Relaxed point defects in KGaS2 (C2/c)

Each is one defect in a periodic cell, named by the atoms that it adds and removes. Nearby atoms may have rearranged, and its site needn't be the most stable one. Unless it was free, the lattice is the bulk crystal's, which may come from another functional.

One S vacancy (Ga16K16S31, charge +2), relaxed in r2SCAN:
63
Lattice="0 -10.4571 0 -10.4573 0 -0.0019 2.6222 0 -14.6008" pbc="T T T"
S -3.268 -3.204 -13.573
S -0.444 -0.842 -13.551
S -5.864 -5.914 -13.521
S 2.32 -8.84 -13.446
K -3.466 -8.304 -13.094
K -0.866 -5.59 -13.1
K 2.021 -3.403 -13.116
K -5.688 -0.755 -13.114
Ga 0.406 -9.507 -12.604
Ga -4.594 -4.496 -12.215
Ga -1.974 -1.939 -12.168
Ga -7.141 -7.203 -12.136
S -0.779 -8.424 -11.138
S 1.963 -5.867 -10.955
S -3.268 -5.842 -10.96
S -5.988 -3.172 -10.99
S -0.536 -3.189 -10.92
S -3.26 -0.517 -10.949
S -5.74 -8.442 -10.786
Ga 0.613 -7.199 -9.77
Ga -1.937 -4.509 -9.695
Ga -4.551 -1.934 -9.735
Ga -6.927 -9.507 -9.309
K -3.062 -8.308 -8.827
K -5.665 -5.596 -8.818
K -8.537 -3.393 -8.8
K -0.825 -0.757 -8.803
S -8.831 -8.822 -8.456
S -0.679 -5.931 -8.381
S -6.079 -0.838 -8.353
S -3.263 -3.216 -8.34
S -1.991 -9.85 -6.274
S -4.717 -7.312 -6.325
S 0.66 -1.972 -6.297
S -7.225 -4.637 -6.242
K 0.732 -7.156 -5.673
K -1.917 -4.537 -5.663
K -7.199 -9.809 -5.583
K -4.567 -1.976 -5.643
Ga -3.314 -8.517 -4.952
Ga -5.893 -5.944 -4.895
Ga -8.511 -3.266 -4.91
Ga -0.638 -0.677 -4.917
S -1.916 -7.198 -3.756
S -4.567 -9.888 -3.654
S 0.653 -9.755 -3.658
S -2.009 -1.972 -3.652
S -9.797 -4.637 -3.646
S -4.577 -4.583 -3.65
S -7.14 -1.979 -3.65
S -7.226 -7.188 -3.547
Ga -5.823 -8.513 -2.361
Ga -3.255 -5.95 -2.414
Ga -0.635 -3.26 -2.395
Ga -8.516 -0.676 -2.394
K -1.942 -9.812 -1.717
K -4.578 -1.973 -1.659
K -9.869 -7.167 -1.63
K -7.232 -4.533 -1.634
S -1.93 -4.63 -1.072
S -7.161 -9.839 -1.047
S -4.417 -7.322 -0.978
S -9.817 -1.958 -1.005

One S vacancy (Ga16K16S31, charge -2), relaxed in r2SCAN:
63
Lattice="0 -10.4571 0 -10.4573 0 -0.0019 2.6222 0 -14.6008" pbc="T T T"
S 1.824 -8.237 -13.783
S -0.981 -0.501 -13.735
S -3.441 -3.196 -13.605
S -5.97 -5.739 -13.516
K 2.032 -3.333 -12.966
K -3.175 -8.567 -12.901
K -0.502 -6.131 -12.926
K -5.868 -0.711 -12.935
Ga 1.066 -10.186 -12.287
Ga -7.269 -7.255 -12.286
Ga -2.019 -1.9 -12.344
Ga -4.627 -4.496 -12.149
S -6.013 -8.653 -11.067
S -0.587 -3.218 -11.114
S -3.273 -0.61 -10.959
S -0.508 -8.664 -10.884
S -3.272 -5.875 -10.942
S 1.954 -5.839 -10.946
S -5.939 -3.216 -10.761
Ga -7.559 -10.225 -9.654
Ga -1.904 -4.505 -9.735
Ga 0.726 -7.28 -9.635
Ga -4.508 -1.891 -9.546
K -3.329 -8.548 -9.024
K -6.051 -6.178 -8.977
K -0.636 -0.689 -8.982
K -8.577 -3.361 -8.931
S -0.587 -5.789 -8.377
S -3.066 -3.171 -8.29
S -8.372 -8.303 -8.153
S -5.537 -0.463 -8.169
S -1.899 -9.722 -6.266
S -4.462 -7.1 -6.303
S -7.134 -4.487 -6.273
S 0.72 -1.915 -6.296
K -7.2 -9.851 -5.752
K 0.574 -7.201 -5.726
K -1.982 -4.638 -5.721
K -4.573 -2.004 -5.702
Ga -5.845 -5.867 -4.965
Ga -3.257 -8.46 -4.909
Ga -8.487 -3.233 -4.905
Ga -0.618 -0.633 -4.948
S -4.569 -9.826 -3.654
S -7.221 -7.186 -3.739
S 0.656 -4.609 -3.656
S -4.577 -4.518 -3.651
S -1.999 -1.949 -3.716
S 0.651 -9.736 -3.648
S -1.916 -7.192 -3.569
S -7.139 -1.96 -3.591
Ga -5.882 -8.457 -2.397
Ga -0.656 -3.229 -2.402
Ga -8.528 -0.641 -2.369
Ga -3.297 -5.872 -2.348
K -9.703 -7.192 -1.592
K -7.17 -4.634 -1.578
K -4.568 -2.015 -1.605
K -1.954 -9.847 -1.544
S -7.242 -9.731 -1.054
S -4.675 -7.103 -1
S -2.014 -4.485 -1.044
S -9.853 -1.924 -1.008

One S vacancy (Ga16K16S31, charge +1, atomic moments summing to 0.6 μB), relaxed in r2SCAN:
63
Lattice="0 -10.4571 0 -10.4573 0 -0.0019 2.6222 0 -14.6008" pbc="T T T"
S -3.275 -3.231 -13.573
S -0.445 -0.891 -13.571
S 2.393 -8.869 -13.47
S -5.834 -5.929 -13.512
K -0.842 -5.652 -13.052
K 1.931 -3.298 -13.078
K -5.727 -0.718 -13.083
Ga 0.125 -9.149 -13.003
K -3.401 -8.33 -13.039
Ga -7.157 -7.254 -12.18
Ga -4.597 -4.5 -12.213
Ga -1.949 -1.927 -12.215
S -0.722 -8.575 -10.95
S 1.961 -5.891 -10.981
S -5.996 -3.177 -10.986
S -3.263 -0.542 -10.955
S -3.262 -5.83 -10.938
S -0.557 -3.189 -10.903
S -5.721 -8.427 -10.769
Ga 0.619 -7.226 -9.764
Ga -1.931 -4.505 -9.664
Ga -4.552 -1.941 -9.733
Ga -6.892 -9.466 -9.267
K -5.704 -5.63 -8.856
K -0.721 -0.667 -8.882
K -3.032 -8.281 -8.847
K -8.563 -3.435 -8.825
S -0.631 -5.892 -8.353
S -8.725 -8.713 -8.332
S -3.285 -3.226 -8.317
S -6.074 -0.837 -8.342
S -1.998 -9.872 -6.271
S -4.704 -7.314 -6.322
S 0.639 -2.001 -6.294
S -7.226 -4.644 -6.247
K 0.707 -7.16 -5.659
K -1.905 -4.535 -5.676
K -4.55 -1.959 -5.65
K -7.199 -9.821 -5.585
Ga -3.309 -8.525 -4.951
Ga -5.892 -5.947 -4.903
Ga -8.514 -3.282 -4.912
Ga -0.644 -0.695 -4.916
S 0.649 -9.776 -3.655
S -1.92 -7.209 -3.741
S -4.574 -4.566 -3.684
S -7.138 -1.992 -3.66
S -4.564 -9.889 -3.647
S -7.249 -7.198 -3.586
S -9.791 -4.656 -3.641
S -2.006 -1.985 -3.633
Ga -5.849 -8.51 -2.384
Ga -3.27 -5.934 -2.431
Ga -0.627 -3.282 -2.385
Ga -8.51 -0.693 -2.393
K -1.932 -9.837 -1.678
K -9.858 -7.198 -1.566
K -7.207 -4.569 -1.616
K -4.585 -1.963 -1.609
S -7.154 -9.851 -1.06
S -1.927 -4.652 -1.075
S -4.521 -7.235 -1.025
S -9.787 -1.995 -1.007

One S vacancy (Ga16K16S31, charge -1, atomic moments summing to 0.7 μB), relaxed in r2SCAN:
63
Lattice="0 -10.4571 0 -10.4573 0 -0.0019 2.6222 0 -14.6008" pbc="T T T"
S 1.902 -8.392 -13.642
S -5.947 -5.766 -13.563
S -3.332 -3.213 -13.605
S -0.661 -0.641 -13.563
K -0.518 -6.064 -12.96
K 1.95 -3.281 -13.004
K -5.836 -0.661 -12.989
K -3.137 -8.58 -12.94
Ga -7.211 -7.203 -12.264
Ga -1.959 -1.947 -12.27
Ga -4.592 -4.516 -12.209
Ga 0.99 -9.983 -12.035
S -5.899 -8.564 -11.037
S -3.268 -5.883 -10.956
S 1.958 -5.824 -10.951
S -0.572 -3.233 -10.991
S -3.268 -0.62 -10.958
S -0.617 -8.577 -10.882
S -5.959 -3.226 -10.906
Ga -7.5 -9.993 -9.886
Ga -1.938 -4.529 -9.694
Ga 0.683 -7.219 -9.645
Ga -4.571 -1.941 -9.634
K -3.376 -8.564 -8.978
K -6.01 -6.07 -8.953
K -8.48 -3.28 -8.908
K -0.694 -0.666 -8.924
S -8.422 -8.414 -8.275
S -0.605 -5.804 -8.338
S -3.195 -3.215 -8.304
S -5.844 -0.611 -8.336
S -1.931 -9.75 -6.266
S -4.493 -7.126 -6.303
S -7.148 -4.526 -6.268
S 0.701 -1.919 -6.295
K -7.214 -9.844 -5.753
K 0.604 -7.213 -5.734
K -1.997 -4.622 -5.703
K -4.616 -1.976 -5.733
Ga -3.266 -8.466 -4.905
Ga -5.849 -5.881 -4.942
Ga -8.493 -3.243 -4.912
Ga -0.631 -0.643 -4.933
S -4.57 -9.842 -3.655
S -7.234 -7.193 -3.717
S -9.799 -4.614 -3.656
S -4.578 -4.512 -3.65
S -2.005 -1.958 -3.698
S 0.65 -9.739 -3.649
S -1.907 -7.202 -3.588
S -7.138 -1.968 -3.605
Ga -5.875 -8.464 -2.404
Ga -3.298 -5.887 -2.371
Ga -0.648 -3.24 -2.396
Ga -8.519 -0.65 -2.378
K -9.747 -7.204 -1.577
K -7.151 -4.623 -1.598
K -4.527 -1.978 -1.571
K -1.935 -9.843 -1.545
S -7.21 -9.757 -1.053
S -1.995 -4.532 -1.051
S -4.65 -7.128 -1.001
S -9.847 -1.92 -1.006

One Ga vacancy (Ga15K16S32, charge -3), relaxed in r2SCAN:
63
Lattice="0 -10.4571 0 -10.4573 0 -0.0019 2.6222 0 -14.6008" pbc="T T T"
S 1.966 -8.489 -13.589
S -3.263 -3.267 -13.588
S -5.903 -5.848 -13.536
S -0.619 -0.678 -13.533
K -3.282 -8.525 -13.216
K -0.609 -5.852 -13.038
K 1.931 -3.31 -13.041
K -5.933 -0.715 -13.026
Ga 0.678 -9.778 -12.215
Ga -7.196 -7.204 -12.22
Ga -4.547 -4.555 -12.211
Ga -1.976 -1.973 -12.219
S -5.815 -8.498 -10.965
S -3.269 -0.591 -10.962
S -0.698 -8.492 -10.938
S -3.262 -5.929 -10.931
S -8.488 -5.836 -10.936
S -5.92 -3.27 -10.919
S -0.602 -3.263 -10.941
S -8.49 -0.69 -10.927
Ga -7.18 -9.774 -9.675
Ga 0.671 -7.203 -9.665
Ga -1.969 -4.557 -9.667
Ga -4.557 -1.948 -9.672
K -3.276 -8.528 -8.878
K -5.907 -5.896 -8.863
K -8.501 -3.26 -8.874
K -0.647 -0.664 -8.882
S -8.46 -8.474 -8.302
S -0.621 -5.852 -8.333
S -3.231 -3.22 -8.305
S -5.854 -0.615 -8.331
S -4.364 -6.992 -6.399
S -1.729 -9.641 -6.348
S -7.029 -4.346 -6.342
S 0.646 -1.979 -6.31
K 0.566 -7.289 -5.623
K -2.01 -4.632 -5.613
K -4.679 -2.051 -5.625
K -7.176 -9.794 -5.423
Ga -3.27 -8.481 -4.957
Ga -5.858 -5.895 -4.965
Ga -8.5 -3.283 -4.919
Ga -0.672 -0.665 -4.933
S -4.518 -9.918 -3.938
S -7.301 -7.136 -3.944
S 0.651 -4.657 -3.681
S -2.042 -1.971 -3.695
S 0.594 -9.85 -3.57
S -1.91 -7.161 -3.635
S -4.545 -4.531 -3.642
S -7.231 -2.02 -3.555
Ga -0.664 -3.275 -2.428
Ga -3.333 -5.948 -2.288
Ga -8.56 -0.711 -2.206
K -2.336 -9.539 -1.671
K -9.426 -7.46 -1.682
K -6.913 -4.964 -1.67
K -4.827 -1.598 -1.682
S -1.951 -4.548 -1.06
S -7.318 -9.933 -0.895
S -4.5 -7.12 -0.854
S -9.919 -2.048 -0.949

One Ga vacancy (Ga15K16S32, charge -2, atomic moments summing to 0.6 μB), loosely relaxed in r2SCAN:
63
Lattice="0 -10.4571 0 -10.4573 0 -0.0019 2.6222 0 -14.6008" pbc="T T T"
S 1.969 -8.513 -13.603
S -3.259 -3.28 -13.597
S -5.894 -5.858 -13.539
S -0.612 -0.69 -13.534
K -3.275 -8.506 -13.192
K -0.639 -5.846 -13.019
K 1.931 -3.289 -13.02
K -5.93 -0.703 -13.015
Ga 0.679 -9.786 -12.209
Ga -7.205 -7.215 -12.235
Ga -4.547 -4.557 -12.207
Ga -1.973 -1.989 -12.22
S -5.822 -8.506 -10.977
S 1.958 -5.838 -10.963
S -3.276 -0.6 -10.982
S -0.701 -8.5 -10.932
S -3.269 -5.922 -10.906
S -5.921 -3.275 -10.912
S -0.61 -3.273 -10.929
S 1.95 -0.7 -10.903
Ga -7.187 -9.776 -9.685
Ga 0.666 -7.195 -9.679
Ga -4.551 -1.954 -9.678
Ga -1.975 -4.556 -9.636
K -3.285 -8.551 -8.925
K -5.943 -5.918 -8.913
K -8.524 -3.303 -8.875
K -0.697 -0.694 -8.883
S -8.454 -8.455 -8.306
S -0.599 -5.85 -8.319
S -3.224 -3.191 -8.282
S -5.849 -0.612 -8.335
S -4.223 -6.847 -6.493
S -1.901 -9.765 -6.29
S -7.156 -4.524 -6.285
S 0.615 -2.011 -6.262
K -7.448 -10.07 -5.687
K 0.727 -7.204 -5.597
K -1.956 -4.576 -5.616
K -4.599 -1.897 -5.599
Ga -3.28 -8.358 -5.023
Ga -5.737 -5.905 -5.027
Ga -8.508 -3.306 -4.876
Ga -0.691 -0.674 -4.887
S -4.853 -9.521 -3.976
S -6.896 -7.478 -3.976
S -1.891 -7.16 -3.655
S -4.542 -4.515 -3.661
S 0.599 -9.822 -3.59
S -9.788 -4.673 -3.612
S -7.205 -2.018 -3.575
S -2.06 -1.949 -3.624
Ga -0.668 -3.277 -2.354
Ga -3.313 -5.931 -2.298
Ga -8.547 -0.698 -2.228
K -2.359 -9.49 -1.638
K -9.354 -7.505 -1.623
K -6.864 -4.984 -1.639
K -4.885 -1.517 -1.617
S -1.955 -4.556 -1.031
S -9.895 -2.023 -0.95
S -7.305 -9.922 -0.918
S -4.49 -7.113 -0.883

One interstitial S atom (Ga16K16S33, charge -2), loosely relaxed in r2SCAN:
65
Lattice="0 -10.4571 0 -10.4573 0 -0.0019 2.6222 0 -14.6008" pbc="T T T"
S -5.464 -8.017 -14.253
S 1.651 -8.331 -13.577
S -3.381 -3.073 -13.556
S -0.62 -0.664 -13.468
S -6.461 -5.012 -13.421
K -2.916 -8.74 -12.99
K -5.833 -0.435 -13.034
K -0.512 -5.955 -12.909
K 1.781 -2.989 -12.915
Ga -6.864 -7.256 -12.654
Ga -4.743 -4.302 -12.171
Ga -2.002 -1.942 -12.155
Ga 0.642 -9.694 -12.125
S -3.389 -5.808 -11.061
S -5.825 -8.399 -10.856
S -8.44 -5.901 -10.924
S -0.653 -3.287 -10.926
S -8.462 -0.584 -10.878
S -0.732 -8.477 -10.781
S -3.194 -0.553 -10.817
S -5.967 -3.035 -10.733
Ga -2.066 -4.567 -9.69
Ga -7.17 -9.65 -9.597
Ga 0.722 -7.139 -9.633
Ga -4.532 -1.843 -9.525
K -5.9 -5.835 -8.982
K -3.287 -8.432 -8.927
K -8.621 -3.427 -8.947
K -0.567 -0.617 -8.894
S -0.763 -5.888 -8.324
S -8.556 -8.503 -8.179
S -3.256 -3.25 -8.225
S -5.771 -0.445 -8.205
S -1.823 -9.777 -6.297
S -4.583 -7.23 -6.326
S -7.299 -4.799 -6.275
S 0.636 -2.059 -6.317
K 0.678 -7.191 -5.655
K -1.917 -4.561 -5.678
K -4.572 -1.996 -5.671
K -7.147 -9.824 -5.637
Ga -3.226 -8.509 -4.993
Ga -8.512 -3.366 -4.955
Ga -5.911 -6.027 -4.903
Ga -0.563 -0.68 -4.924
S -4.436 -9.906 -3.732
S -1.883 -7.183 -3.732
S -4.625 -4.618 -3.671
S -7.125 -2.114 -3.748
S -1.972 -1.977 -3.691
S -9.699 -9.809 -3.638
S -7.201 -7.345 -3.575
S -9.79 -4.657 -3.604
Ga -5.776 -8.653 -2.361
Ga -3.266 -5.945 -2.428
Ga -0.61 -3.247 -2.376
Ga -8.397 -0.787 -2.405
K -1.869 -9.882 -1.584
K -4.487 -2.168 -1.616
K -10.118 -6.965 -1.532
S -6.655 -10.399 -1.212
K -7.008 -5.242 -1.168
S -2.023 -4.54 -1.078
S -4.438 -7.314 -1.032
S -9.851 -1.887 -1.017

One interstitial S atom (Ga16K16S33, charge -1, atomic moments summing to 0.7 μB), relaxed in r2SCAN:
65
Lattice="0 -10.4571 0 -10.4573 0 -0.0019 2.6222 0 -14.6008" pbc="T T T"
S -5.382 -7.666 -14.215
S 1.802 -8.493 -13.589
S -3.34 -3.107 -13.566
S -6.323 -5.172 -13.454
S -0.61 -0.676 -13.482
K -2.903 -8.748 -12.964
K -0.527 -5.978 -12.953
K -5.884 -0.452 -12.997
K 1.843 -3.096 -12.931
Ga -6.997 -7.291 -12.466
Ga -4.64 -4.363 -12.17
Ga -1.976 -1.96 -12.163
Ga 0.669 -9.77 -12.123
S -3.332 -5.87 -11.051
S -8.416 -5.929 -10.982
S -5.798 -8.477 -10.875
S -0.626 -3.309 -10.942
S -8.466 -0.657 -10.852
S -0.689 -8.507 -10.811
S -5.944 -3.107 -10.799
S -3.198 -0.586 -10.833
Ga 0.748 -7.18 -9.653
Ga -2.024 -4.589 -9.695
Ga -7.165 -9.718 -9.596
Ga -4.533 -1.896 -9.557
K -5.881 -5.87 -8.965
K -3.249 -8.458 -8.905
K -8.584 -3.411 -8.93
K -0.599 -0.662 -8.875
S -0.67 -5.88 -8.349
S -3.254 -3.291 -8.253
S -8.493 -8.482 -8.203
S -5.796 -0.528 -8.224
S -1.888 -9.809 -6.278
S -4.608 -7.242 -6.321
S -7.252 -4.702 -6.268
S 0.684 -1.997 -6.289
K 0.671 -7.185 -5.667
K -1.915 -4.57 -5.686
K -4.581 -1.998 -5.674
K -7.18 -9.849 -5.633
Ga -3.272 -8.522 -4.974
Ga -5.901 -5.984 -4.912
Ga -8.499 -3.325 -4.921
Ga -0.591 -0.676 -4.91
S -4.507 -9.895 -3.682
S -1.924 -7.194 -3.725
S -4.604 -4.58 -3.682
S -7.125 -2.085 -3.652
S -1.996 -1.976 -3.681
S -9.749 -9.782 -3.62
S -7.23 -7.289 -3.607
S -9.801 -4.638 -3.615
Ga -5.822 -8.574 -2.362
Ga -3.283 -5.924 -2.421
Ga -0.633 -3.243 -2.373
Ga -8.461 -0.754 -2.387
K -1.912 -9.882 -1.606
K -10.133 -6.993 -1.597
K -4.553 -2.041 -1.603
K -7.065 -4.943 -1.409
S -6.87 -10.176 -1.106
S -2.007 -4.557 -1.067
S -4.506 -7.244 -1.022
S -9.867 -1.901 -0.991

One interstitial K atom (Ga16K17S32, charge +1), relaxed in r2SCAN:
65
Lattice="0 -10.4571 0 -10.4573 0 -0.0019 2.6222 0 -14.6008" pbc="T T T"
K -6.972 -10.111 -13.61
K -4.857 -1.602 -13.558
S 1.494 -8.051 -13.528
S -5.913 -5.868 -13.538
S -2.864 -3.673 -13.53
S -0.671 -0.645 -13.534
K -3.269 -8.464 -12.959
K 1.912 -3.296 -12.963
K -0.684 -5.869 -12.859
Ga -7.346 -7.039 -12.165
Ga -4.472 -4.701 -12.167
Ga -1.826 -2.086 -12.152
Ga 0.471 -9.651 -12.147
S -5.939 -8.487 -11.109
S -5.87 -3.259 -11.091
S -3.245 -0.673 -11.062
S 1.901 -0.607 -11.071
S -0.823 -8.46 -10.759
S -3.283 -6.008 -10.782
S 1.923 -5.729 -10.781
S -0.535 -3.29 -10.773
Ga -7.246 -9.762 -9.749
Ga -4.564 -1.975 -9.745
Ga 0.63 -7.167 -9.569
Ga -1.982 -4.582 -9.568
K -3.467 -8.664 -8.867
K -5.918 -5.877 -8.865
K -8.353 -3.093 -8.862
K -0.695 -0.658 -8.847
S -5.898 -0.633 -8.438
S -8.467 -8.494 -8.297
S -3.322 -3.231 -8.297
S -0.667 -5.866 -8.21
S -4.603 -7.183 -6.29
S 0.728 -1.841 -6.255
S -1.971 -9.775 -6.237
S -7.174 -4.516 -6.246
K -7.236 -9.829 -5.683
K 0.596 -7.233 -5.67
K -2.026 -4.58 -5.663
K -4.624 -1.955 -5.696
Ga -3.323 -8.477 -4.912
Ga -5.902 -5.893 -4.92
Ga -8.501 -3.218 -4.901
Ga -0.646 -0.622 -4.889
S -4.627 -9.855 -3.652
S -7.288 -7.187 -3.666
S 0.64 -4.607 -3.684
S -1.958 -7.182 -3.636
S -4.607 -4.532 -3.639
S -7.127 -1.975 -3.572
S -2.013 -1.939 -3.65
S 0.586 -9.721 -3.54
Ga -5.889 -8.444 -2.403
Ga -3.32 -5.893 -2.361
Ga -0.669 -3.271 -2.407
Ga -8.531 -0.665 -2.396
K -2.168 -9.675 -1.621
K -9.935 -7.02 -1.623
K -7.146 -4.689 -1.63
K -4.43 -2.071 -1.622
S -7.231 -9.759 -1.043
S -4.619 -7.183 -0.979
S -1.981 -4.564 -1.039
S -9.797 -2.013 -1

One interstitial Ga atom (Ga17K16S32, charge +3), relaxed in r2SCAN:
65
Lattice="0 -10.4571 0 -10.4573 0 -0.0019 2.6222 0 -14.6008" pbc="T T T"
S 1.651 -8.324 -13.611
S -5.823 -5.903 -13.568
S -0.89 -0.57 -13.6
S -2.904 -3.639 -13.525
K -4.692 -1.27 -13.535
Ga -7.5 -10.174 -13.187
K -3.226 -8.395 -12.993
K 2.133 -3.502 -13.039
K -0.67 -5.855 -12.908
Ga -7.204 -7.126 -12.286
Ga 0.231 -9.701 -12.193
Ga -4.462 -4.661 -12.156
Ga -1.831 -2.11 -12.151
S -6.026 -9.06 -11.685
S 1.843 -0.703 -11.339
S -5.846 -3.205 -11.108
S -3.128 -0.672 -10.951
S -0.463 -3.335 -10.865
S -0.838 -8.406 -10.786
S -3.297 -6.024 -10.779
S -8.323 -5.898 -10.833
Ga -7.249 -9.961 -9.849
Ga -4.492 -2.006 -9.752
Ga 0.724 -7.223 -9.628
Ga -1.912 -4.605 -9.622
K -3.511 -8.703 -8.829
K -8.48 -3.297 -8.786
K -0.735 -0.751 -8.76
K -5.717 -5.522 -8.727
S -5.917 -0.705 -8.494
S -8.406 -8.648 -8.444
S -0.475 -5.815 -8.293
S -3.228 -3.253 -8.308
S -4.54 -7.103 -6.304
S -1.982 -9.785 -6.226
S 0.799 -1.816 -6.166
S -7.06 -4.268 -6.107
K -2.107 -4.758 -5.793
K 0.636 -7.234 -5.7
K -4.596 -1.932 -5.67
K -7.258 -9.871 -5.624
Ga -3.322 -8.455 -4.905
Ga -5.837 -5.813 -4.919
Ga -0.609 -0.581 -4.888
Ga -8.46 -3.093 -4.715
S -4.648 -9.832 -3.663
S -1.922 -7.173 -3.65
S -7.238 -7.128 -3.744
S 0.551 -9.633 -3.554
S -9.736 -4.622 -3.582
S -4.53 -4.482 -3.618
S -1.99 -1.887 -3.599
S -7.331 -1.919 -3.109
Ga -0.935 -3.546 -2.659
Ga -5.879 -8.381 -2.423
Ga -3.305 -5.922 -2.385
Ga -8.639 -0.35 -2.127
K -2.152 -9.694 -1.661
K -9.805 -7.119 -1.639
K -6.973 -4.816 -1.567
K -4.465 -2.046 -1.623
S -7.316 -9.389 -0.969
S -4.56 -7.173 -0.99
S -1.961 -4.608 -1.015
S -10.024 -1.11 -0.33

One interstitial Ga atom (Ga17K16S32, charge +1), relaxed in r2SCAN:
65
Lattice="0 -10.4571 0 -10.4573 0 -0.0019 2.6222 0 -14.6008" pbc="T T T"
K -4.885 -1.634 -13.815
S 1.772 -8.304 -13.491
S -5.863 -5.878 -13.533
S -2.841 -3.688 -13.537
S -0.662 -0.665 -13.529
K -3.406 -8.454 -13.001
K 1.919 -3.156 -13
Ga -6.929 -10.082 -12.926
K -0.625 -5.903 -12.925
Ga -4.449 -4.668 -12.166
Ga -1.863 -2.083 -12.161
Ga 0.454 -9.705 -12.136
Ga -7.276 -6.993 -12.137
S -5.874 -3.24 -11.114
S -3.285 -0.653 -11.111
S -5.949 -8.453 -10.986
S 1.915 -0.581 -10.986
S -0.816 -8.433 -10.825
S -3.274 -5.995 -10.785
S 1.908 -5.719 -10.826
S -0.535 -3.261 -10.786
Ga -4.572 -1.955 -9.773
Ga -7.26 -9.731 -9.613
Ga 0.62 -7.151 -9.593
Ga -1.982 -4.551 -9.585
K -3.426 -8.64 -8.87
K -8.361 -3.123 -8.855
K -5.859 -5.766 -8.831
K -0.754 -0.681 -8.83
S -5.896 -0.643 -8.405
S -3.325 -3.202 -8.31
S -8.525 -8.457 -8.249
S -0.665 -5.847 -8.238
S -2.002 -9.791 -6.277
S -4.566 -7.18 -6.299
S 0.735 -1.901 -6.263
S -7.152 -4.484 -6.222
K -7.215 -9.838 -5.651
K -1.997 -4.588 -5.658
K -4.655 -1.97 -5.671
K 0.637 -7.13 -5.648
Ga -0.657 -0.638 -4.955
Ga -3.298 -8.487 -4.903
Ga -5.86 -5.884 -4.935
Ga -8.489 -3.216 -4.845
S 0.597 -9.693 -3.695
S -7.24 -7.184 -3.703
S -2.02 -1.973 -3.733
S -4.589 -9.863 -3.627
S -1.931 -7.201 -3.619
S -9.779 -4.598 -3.595
S -4.568 -4.538 -3.642
S -7.168 -1.956 -3.474
Ga -5.877 -8.457 -2.405
Ga -3.293 -5.907 -2.352
Ga -0.675 -3.232 -2.4
Ga -8.603 -0.573 -2.393
K -1.982 -9.811 -1.636
K -9.814 -7.168 -1.621
K -7.062 -4.768 -1.632
K -4.382 -2.087 -1.638
S -7.334 -9.627 -1.065
S -4.608 -7.186 -0.975
S -1.975 -4.556 -1.031
S -10.009 -1.784 -1.022

One interstitial Ga atom (Ga17K16S32, charge +2, atomic moments summing to 0.7 μB), loosely relaxed in r2SCAN:
65
Lattice="0 -10.4571 0 -10.4573 0 -0.0019 2.6222 0 -14.6008" pbc="T T T"
S 1.761 -8.378 -13.59
S -5.858 -5.898 -13.555
K -4.819 -1.46 -13.633
S -0.783 -0.649 -13.589
S -2.88 -3.671 -13.538
Ga -7.243 -10.135 -13.103
K -3.256 -8.468 -13.035
K 2.061 -3.432 -13.015
K -0.637 -5.886 -12.926
Ga 0.346 -9.758 -12.198
Ga -7.203 -7.086 -12.192
Ga -4.448 -4.683 -12.173
Ga -1.841 -2.127 -12.155
S -5.936 -8.783 -11.32
S 1.95 -0.688 -11.262
S -5.85 -3.255 -11.098
S -3.196 -0.693 -11.014
S -0.816 -8.467 -10.852
S -3.282 -6.034 -10.798
S -8.428 -5.855 -10.821
S -0.487 -3.321 -10.819
Ga -7.237 -9.881 -9.744
Ga -4.51 -2.022 -9.745
Ga 0.673 -7.247 -9.619
Ga -1.945 -4.606 -9.598
K -3.466 -8.659 -8.853
K -5.755 -5.602 -8.756
K -8.42 -3.216 -8.813
K -0.747 -0.709 -8.79
S -5.924 -0.73 -8.456
S -8.514 -8.662 -8.357
S -0.597 -5.912 -8.283
S -3.275 -3.273 -8.281
S -4.659 -7.197 -6.307
S -2.052 -9.8 -6.239
S -7.23 -4.466 -6.154
S 0.67 -1.911 -6.217
K -4.63 -1.907 -5.651
K -7.203 -9.801 -5.635
K 0.706 -7.075 -5.647
K -1.853 -4.465 -5.625
Ga -3.34 -8.436 -4.903
Ga -5.88 -5.857 -4.916
Ga -0.674 -0.598 -4.905
Ga -8.518 -3.149 -4.769
S 0.595 -9.641 -3.676
S -1.931 -7.128 -3.681
S -4.561 -4.483 -3.689
S -4.626 -9.81 -3.606
S -7.255 -7.128 -3.647
S -2.034 -1.885 -3.62
S -9.774 -4.483 -3.428
S -7.194 -1.881 -3.414
Ga -5.887 -8.398 -2.366
Ga -3.286 -5.844 -2.398
Ga -0.71 -3.122 -2.28
Ga -8.613 -0.486 -2.331
K -2.072 -9.708 -1.69
K -9.834 -7.109 -1.662
K -7.025 -4.711 -1.606
K -4.468 -2.051 -1.647
S -7.361 -9.55 -1.005
S -4.562 -7.133 -0.988
S -2.017 -4.503 -1.003
S -10.02 -1.604 -0.834
